Relaxed crystal structures

Ba4Zr3TiO12 (I4mm), relaxed in HSE06:
{"group": "I4mm", "cell": {"a": 8.272, "c": 8.308}, "sites": [["Ba", "8c", 0.2491, 0.2491, 0], ["Zr", "2a", 0, 0, 0.2463], ["Zr", "4b", 0, 0.5, 0.2528], ["Ti", "2a", 0, 0, 0.7434], ["O", "2a", 0, 0, 0.0012], ["O", "2a", 0, 0, 0.5167], ["O", "4b", 0, 0.5, 0.0044], ["O", "8d", 0.2421, 0, 0.7545], ["O", "8d", 0.2499, 0, 0.2578]]}

Ba2ScZrO5F (P4mm), relaxed in HSE06:
{"group": "P4mm", "cell": {"a": 4.157, "c": 8.473}, "sites": [["Ba", "1b", 0.5, 0.5, 0.226], ["Ba", "1b", 0.5, 0.5, 0.7658], ["Sc", "1a", 0, 0, 0.0113], ["Zr", "1a", 0, 0, 0.4901], ["O", "1a", 0, 0, 0.2569], ["O", "2c", 0.5, 0, 0.9979], ["O", "2c", 0.5, 0, 0.5184], ["F", "1a", 0, 0, 0.7545]]}

Ba2InZrO5F (P4mm), relaxed in HSE06:
{"group": "P4mm", "cell": {"a": 4.183, "c": 8.611}, "sites": [["Ba", "1b", 0.5, 0.5, 0.232], ["Ba", "1b", 0.5, 0.5, 0.7669], ["In", "1a", 0, 0, 0.0164], ["Zr", "1a", 0, 0, 0.4951], ["O", "1a", 0, 0, 0.2665], ["O", "2c", 0.5, 0, 0.999], ["O", "2c", 0.5, 0, 0.5212], ["F", "1a", 0, 0, 0.7513]]}

Ba3ScZr2O8F (P4mm), relaxed in HSE06:
{"group": "P4mm", "cell": {"a": 4.168, "c": 12.693}, "sites": [["Ba", "1b", 0.5, 0.5, 0.1453], ["Ba", "1b", 0.5, 0.5, 0.4863], ["Ba", "1b", 0.5, 0.5, 0.8405], ["Sc", "1a", 0, 0, 0.0011], ["Zr", "1a", 0, 0, 0.3218], ["Zr", "1a", 0, 0, 0.6521], ["O", "1a", 0, 0, 0.1628], ["O", "1a", 0, 0, 0.4959], ["O", "2c", 0.5, 0, 0.9886], ["O", "2c", 0.5, 0, 0.333], ["O", "2c", 0.5, 0, 0.6673], ["F", "1a", 0, 0, 0.8269]]}

Ra2ScZrO5F (P4mm), relaxed in HSE06:
{"group": "P4mm", "cell": {"a": 4.195, "c": 8.589}, "sites": [["Ra", "1b", 0.5, 0.5, 0.229], ["Ra", "1b", 0.5, 0.5, 0.7627], ["Sc", "1a", 0, 0, 0.0088], ["Zr", "1a", 0, 0, 0.484], ["O", "1a", 0, 0, 0.2534], ["O", "2c", 0.5, 0, 0.9941], ["O", "2c", 0.5, 0, 0.5083], ["F", "1a", 0, 0, 0.7482]]}

Ba3ScHfZrO8F (P4mm), relaxed in HSE06:
{"group": "P4mm", "cell": {"a": 4.162, "c": 12.675}, "sites": [["Ba", "1b", 0.5, 0.5, 0.1453], ["Ba", "1b", 0.5, 0.5, 0.4866], ["Ba", "1b", 0.5, 0.5, 0.8397], ["Sc", "1a", 0, 0, 0.0004], ["Zr", "1a", 0, 0, 0.3216], ["Hf", "1a", 0, 0, 0.6516], ["O", "1a", 0, 0, 0.162], ["O", "1a", 0, 0, 0.4956], ["O", "2c", 0.5, 0, 0.9872], ["O", "2c", 0.5, 0, 0.3322], ["O", "2c", 0.5, 0, 0.6659], ["F", "1a", 0, 0, 0.8248]]}

Ba2GaZrO5F (P4mm), relaxed in HSE06:
{"group": "P4mm", "cell": {"a": 4.07, "c": 8.396}, "sites": [["Ba", "1b", 0.5, 0.5, 0.205], ["Ba", "1b", 0.5, 0.5, 0.753], ["Ga", "1a", 0, 0, -0.0001], ["Zr", "1a", 0, 0, 0.4702], ["O", "1a", 0, 0, 0.2321], ["O", "2c", 0.5, 0, 0.9827], ["O", "2c", 0.5, 0, 0.5015], ["F", "1a", 0, 0, 0.743]]}

Ba3ScHfZrO8F (Amm2), relaxed in HSE06:
{"group": "Amm2", "cell": {"a": 4.186, "b": 5.899, "c": 17.7}, "sites": [["Ba", "2b", 0.5, 0, 0.168], ["Ba", "2b", 0.5, 0, 0.498], ["Ba", "2b", 0.5, 0, 0.8274], ["Sc", "2a", 0, 0, -0.0019], ["Zr", "2a", 0, 0, 0.3333], ["Hf", "2a", 0, 0, 0.6623], ["F", "2b", 0.5, 0, -0.0022], ["O", "2b", 0.5, 0, 0.331], ["O", "2b", 0.5, 0, 0.6638], ["O", "4d", 0, 0.2489, 0.0801], ["O", "4d", 0, 0.2508, 0.2474], ["O", "4d", 0, 0.2518, 0.4155]]}

Ba3ScHfZrO8F (Imma), relaxed in HSE06:
{"group": "Imma", "cell": {"a": 8.327, "b": 5.921, "c": 17.789}, "sites": [["Ba", "4c", 0.25, 0.25, 0.25], ["Ba", "8i", 0.2456, 0.25, 0.5836], ["Sc", "4e", 0, 0.25, 0.0926], ["Zr", "4e", 0, 0.25, 0.7503], ["Hf", "4e", 0, 0.25, 0.4174], ["F", "4a", 0, 0, 0], ["O", "4b", 0, 0, 0.5], ["O", "8h", 0, -0.0027, 0.1668], ["O", "8h", 0, -0.0002, 0.3343], ["O", "8i", 0.2487, 0.25, 0.0799], ["O", "4d", 0.25, 0.25, 0.75]]}
